Relaxed crystal structures

Mg2Zr5O12 (P-1), relaxed in r2SCAN:
{"group": "P-1", "cell": {"a": 6.014, "b": 6.266, "c": 6.175, "alpha": 100.33, "beta": 98.87, "gamma": 98.72}, "sites": [["Zr", "1a", 0, 0, 0], ["Mg", "2i", 0.1403, 0.3256, 0.5938], ["Zr", "2i", 0.6157, 0.1453, 0.3248], ["Zr", "2i", 0.2973, 0.606, 0.1346], ["O", "2i", 0.3257, 0.9389, 0.0905], ["O", "2i", 0.0777, 0.3202, 0.9303], ["O", "2i", 0.9444, 0.1138, 0.3186], ["O", "2i", 0.4465, 0.5947, 0.8299], ["O", "2i", 0.8103, 0.4229, 0.5775], ["O", "2i", 0.5781, 0.8223, 0.412]]}

MgZr7O15 (P-1), relaxed in r2SCAN:
{"group": "P-1", "cell": {"a": 8.841, "b": 8.809, "c": 8.881, "alpha": 109.1, "beta": 109.84, "gamma": 109.84}, "sites": [["Mg", "2i", 0.119, 0.1119, 0.2656], ["Zr", "2i", 0.148, 0.6285, 0.7361], ["Zr", "2i", 0.6339, 0.1301, 0.7782], ["Zr", "2i", 0.6193, 0.6273, 0.254], ["Zr", "2i", 0.418, 0.655, 0.5303], ["Zr", "2i", 0.3305, 0.1166, -0.0076], ["Zr", "2i", 0.8849, 0.6216, 0.0344], ["Zr", "2i", 0.864, 0.1188, 0.4909], ["O", "2i", 0.102, 0.1365, -0.0268], ["O", "2i", 0.1361, 0.5768, 0.4732], ["O", "2i", 0.0976, 0.8433, 0.7232], ["O", "2i", 0.3341, 0.1121, 0.2399], ["O", "2i", 0.3601, 0.3871, 0.4978], ["O", "2i", 0.4086, 0.6552, 0.7787], ["O", "2i", 0.3574, 0.8866, -0.0042], ["O", "2i", 0.6054, 0.1019, 0.4407], ["O", "2i", 0.6434, 0.3721, 0.7362], ["O", "2i", 0.6335, 0.5961, -0.0042], ["O", "2i", 0.6124, 0.8489, 0.2123], ["O", "2i", 0.8594, 0.1797, 0.7402], ["O", "2i", 0.9163, 0.3945, 0.0583], ["O", "2i", 0.8711, 0.6334, 0.2837], ["O", "2i", 0.8576, 0.8969, 0.5042]]}

MgZr7O15 (P-1), relaxed in r2SCAN:
{"group": "P-1", "cell": {"a": 9.024, "b": 8.719, "c": 8.803, "alpha": 108.23, "beta": 109.94, "gamma": 110.12}, "sites": [["Zr", "2i", 0.1233, 0.0913, 0.2885], ["Zr", "2i", 0.1477, 0.6332, 0.736], ["Zr", "2i", 0.6293, 0.1282, 0.7723], ["Zr", "2i", 0.6274, 0.6264, 0.2472], ["Zr", "2i", 0.4044, 0.6523, 0.524], ["Zr", "2i", 0.3388, 0.124, -0.0108], ["Zr", "2i", 0.8829, 0.6144, 0.0322], ["Mg", "2i", 0.8653, 0.1556, 0.511], ["O", "2i", 0.1064, 0.1342, -0.0241], ["O", "2i", 0.1334, 0.5713, 0.4708], ["O", "2i", 0.093, 0.8541, 0.7127], ["O", "2i", 0.3427, 0.1223, 0.2446], ["O", "2i", 0.354, 0.38, 0.4929], ["O", "2i", 0.4029, 0.6561, 0.7762], ["O", "2i", 0.3453, 0.8904, -0.0102], ["O", "2i", 0.6041, 0.1003, 0.441], ["O", "2i", 0.6686, 0.3841, 0.7417], ["O", "2i", 0.6366, 0.5969, -0.0079], ["O", "2i", 0.557, 0.8059, 0.1693], ["O", "2i", 0.8645, 0.1597, 0.748], ["O", "2i", 0.9205, 0.3948, 0.0604], ["O", "2i", 0.8693, 0.6272, 0.2772], ["O", "2i", 0.8241, 0.8982, 0.472]]}

Mg4Zr15O34 (P-1), relaxed in r2SCAN:
{"group": "P-1", "cell": {"a": 7.964, "b": 9.516, "c": 9.34, "alpha": 86.18, "beta": 114.57, "gamma": 76.22}, "sites": [["Zr", "1a", 0, 0, 0], ["Zr", "2i", 0.5456, 0.1725, 0.0454], ["Zr", "2i", 0.1261, 0.3031, 0.0846], ["Zr", "2i", 0.7423, 0.4648, 0.137], ["Mg", "2i", 0.3017, 0.6354, 0.2061], ["Zr", "2i", 0.8885, 0.7579, 0.2907], ["Zr", "2i", 0.4748, 0.9473, 0.3171], ["Mg", "2i", 0.0637, 0.0976, 0.3922], ["Zr", "2i", 0.669, 0.2401, 0.442], ["Zr", "2i", 0.2778, 0.4048, 0.4776], ["O", "2i", 0.1517, 0.5435, 0.0336], ["O", "2i", 0.4522, 0.6167, 0.0569], ["O", "2i", 0.7396, 0.6884, 0.0677], ["O", "2i", 0.013, 0.7971, 0.1176], ["O", "2i", 0.2938, 0.9057, 0.0725], ["O", "2i", 0.6314, 0.9397, 0.1556], ["O", "2i", 0.1038, 0.1082, 0.1912], ["O", "2i", 0.4311, 0.1742, 0.2207], ["O", "2i", 0.7533, 0.2482, 0.2488], ["O", "2i", 0.065, 0.3846, 0.2657], ["O", "2i", 0.4467, 0.434, 0.3532], ["O", "2i", 0.8038, 0.5635, 0.3399], ["O", "2i", 0.1722, 0.6286, 0.4155], ["O", "2i", 0.442, 0.7379, 0.3716], ["O", "2i", 0.76, 0.7993, 0.45], ["O", "2i", 0.0345, 0.8936, 0.4236], ["O", "2i", 0.3604, 0.9577, 0.4895]]}

Mg2Zr7O16 (P-1), relaxed in r2SCAN:
{"group": "P-1", "cell": {"a": 8.074, "b": 8.007, "c": 9.503, "alpha": 89.23, "beta": 105.44, "gamma": 98.72}, "sites": [["Zr", "2i", 0.2872, 0.0191, 0.399], ["Zr", "2i", 0.8455, 0.0889, 0.2308], ["Zr", "2i", 0.3974, 0.1161, 0.0878], ["Mg", "2i", 0.9462, 0.1728, 0.9139], ["Mg", "2i", 0.5253, 0.2678, 0.7655], ["Zr", "2i", 0.0478, 0.2947, 0.5832], ["Zr", "2i", 0.5877, 0.3727, 0.4085], ["Zr", "2i", 0.1548, 0.4349, 0.2567], ["Zr", "2i", 0.7122, 0.4862, 0.095], ["O", "2i", 0.1531, 0.0498, 0.9707], ["O", "2i", 0.4097, 0.0352, 0.8618], ["O", "2i", 0.7014, 0.1012, 0.7856], ["O", "2i", 0.9944, 0.0915, 0.7037], ["O", "2i", 0.5148, 0.1607, 0.5232], ["O", "2i", 0.8067, 0.0964, 0.4411], ["O", "2i", 0.1119, 0.2244, 0.3987], ["O", "2i", 0.3455, 0.2373, 0.2574], ["O", "2i", 0.6746, 0.2882, 0.2284], ["O", "2i", 0.9528, 0.2723, 0.116], ["O", "2i", 0.4482, 0.3391, 0.9818], ["O", "2i", 0.7387, 0.4466, 0.8951], ["O", "2i", 0.0337, 0.399, 0.8076], ["O", "2i", 0.304, 0.3827, 0.6948], ["O", "2i", 0.5926, 0.4687, 0.6199], ["O", "2i", 0.8577, 0.4435, 0.5362]]}

Mg4Zr13O30 (P-1), relaxed in r2SCAN:
{"group": "P-1", "cell": {"a": 7.994, "b": 7.928, "c": 9.395, "alpha": 75.25, "beta": 86.9, "gamma": 107.04}, "sites": [["Zr", "1a", 0, 0, 0], ["Zr", "2i", 0.662, 0.1561, 0.0343], ["Zr", "2i", 0.3052, 0.3928, 0.1138], ["Zr", "2i", 0.9271, 0.5119, 0.1854], ["Mg", "2i", 0.6076, 0.7193, 0.228], ["Mg", "2i", 0.2436, 0.8854, 0.2987], ["Zr", "2i", 0.847, 0.0583, 0.377], ["Zr", "2i", 0.5125, 0.2501, 0.3889], ["Zr", "2i", 0.1579, 0.3865, 0.4794], ["O", "2i", 0.1487, 0.5715, 0.0351], ["O", "2i", 0.4859, 0.6497, 0.0151], ["O", "2i", 0.8252, 0.7138, 0.0538], ["O", "2i", 0.1553, 0.8718, 0.1141], ["O", "2i", 0.4798, 0.9053, 0.1479], ["O", "2i", 0.8335, 0.0071, 0.1704], ["O", "2i", 0.3423, 0.1649, 0.2536], ["O", "2i", 0.72, 0.2544, 0.2319], ["O", "2i", 0.0543, 0.3022, 0.2782], ["O", "2i", 0.3887, 0.4802, 0.3132], ["O", "2i", 0.7225, 0.5066, 0.3564], ["O", "2i", 0.0669, 0.5952, 0.3626], ["O", "2i", 0.6625, 0.7874, 0.4297], ["O", "2i", 0.0088, 0.8801, 0.4335], ["O", "2i", 0.3406, 0.8984, 0.4862]]}

Mg4Zr13O30 (P-1), relaxed in r2SCAN:
{"group": "P-1", "cell": {"a": 8.013, "b": 7.951, "c": 9.52, "alpha": 75.5, "beta": 84.77, "gamma": 107.48}, "sites": [["Zr", "1a", 0, 0, 0], ["Zr", "2i", 0.6661, 0.1568, 0.0389], ["Zr", "2i", 0.3007, 0.3961, 0.1111], ["Zr", "2i", 0.9154, 0.4892, 0.1969], ["Mg", "2i", 0.6139, 0.7262, 0.2232], ["Zr", "2i", 0.2336, 0.8764, 0.3124], ["Mg", "2i", 0.8512, 0.0446, 0.359], ["Zr", "2i", 0.503, 0.235, 0.396], ["Zr", "2i", 0.1676, 0.3785, 0.4743], ["O", "2i", 0.1464, 0.5747, 0.0417], ["O", "2i", 0.4871, 0.6542, 0.0086], ["O", "2i", 0.8222, 0.7055, 0.0627], ["O", "2i", 0.1545, 0.8832, 0.115], ["O", "2i", 0.4664, 0.899, 0.1532], ["O", "2i", 0.8195, 0.0091, 0.1616], ["O", "2i", 0.3262, 0.1601, 0.2565], ["O", "2i", 0.7005, 0.2587, 0.2227], ["O", "2i", 0.0456, 0.2999, 0.2819], ["O", "2i", 0.3975, 0.475, 0.3037], ["O", "2i", 0.7293, 0.4767, 0.3806], ["O", "2i", 0.0799, 0.5981, 0.3629], ["O", "2i", 0.656, 0.7687, 0.4269], ["O", "2i", 0.0008, 0.8795, 0.4183], ["O", "2i", 0.3447, 0.9162, 0.4899]]}

Mg4Zr13O30 (P1), relaxed in r2SCAN:
{"group": "P1", "cell": {"a": 8.001, "b": 7.909, "c": 9.416, "alpha": 75.14, "beta": 87.24, "gamma": 108.17}, "sites": [["Mg", "1a", 0, 0, 0], ["Mg", "1a", 0.6206, 0.7351, 0.2217], ["Mg", "1a", 0.2447, 0.8948, 0.2905], ["Mg", "1a", 0.7838, 0.1278, 0.6978], ["Zr", "1a", 0.392, 0.2859, 0.785], ["Zr", "1a", 0.6854, 0.1601, 0.0355], ["Zr", "1a", 0.3325, 0.8453, 0.9652], ["Zr", "1a", 0.3086, 0.4002, 0.111], ["Zr", "1a", 0.7043, 0.6214, 0.8907], ["Zr", "1a", 0.9527, 0.5561, 0.1822], ["Zr", "1a", 0.0555, 0.4682, 0.8134], ["Zr", "1a", 0.8576, 0.0691, 0.3647], ["Zr", "1a", 0.1621, 0.949, 0.6254], ["Zr", "1a", 0.5236, 0.2481, 0.3822], ["Zr", "1a", 0.5011, 0.7797, 0.6086], ["Zr", "1a", 0.1769, 0.4018, 0.469], ["Zr", "1a", 0.8463, 0.625, 0.5192], ["O", "1a", 0.1528, 0.572, 0.0283], ["O", "1a", 0.8522, 0.4426, 0.9635], ["O", "1a", 0.487, 0.6571, 0.0066], ["O", "1a", 0.5165, 0.3526, 0.9767], ["O", "1a", 0.8133, 0.7133, 0.062], ["O", "1a", 0.1984, 0.3053, 0.9332], ["O", "1a", 0.1343, 0.8483, 0.1135], ["O", "1a", 0.8803, 0.1659, 0.8811], ["O", "1a", 0.4773, 0.9126, 0.1415], ["O", "1a", 0.5374, 0.1058, 0.8455], ["O", "1a", 0.8354, 0.0091, 0.1655], ["O", "1a", 0.1861, 1.018, 0.8306], ["O", "1a", 0.344, 0.1719, 0.2473], ["O", "1a", 0.6791, 0.85, 0.7449], ["O", "1a", 0.7242, 0.2557, 0.2293], ["O", "1a", 0.292, 0.7656, 0.7616], ["O", "1a", 0.0644, 0.3201, 0.2758], ["O", "1a", 0.9542, 0.7043, 0.7202], ["O", "1a", 0.4049, 0.4872, 0.3083], ["O", "1a", 0.6145, 0.5287, 0.6879], ["O", "1a", 0.738, 0.5062, 0.3613], ["O", "1a", 0.2841, 0.5007, 0.6426], ["O", "1a", 0.0882, 0.6129, 0.3664], ["O", "1a", 0.9308, 0.4114, 0.6305], ["O", "1a", 0.6661, 0.7896, 0.4295], ["O", "1a", 0.3626, 0.2271, 0.572], ["O", "1a", 0.0161, 0.8919, 0.4305], ["O", "1a", 1.0119, 0.1346, 0.5641], ["O", "1a", 0.3513, 0.9209, 0.4792], ["O", "1a", 0.6691, 0.097, 0.5132]]}
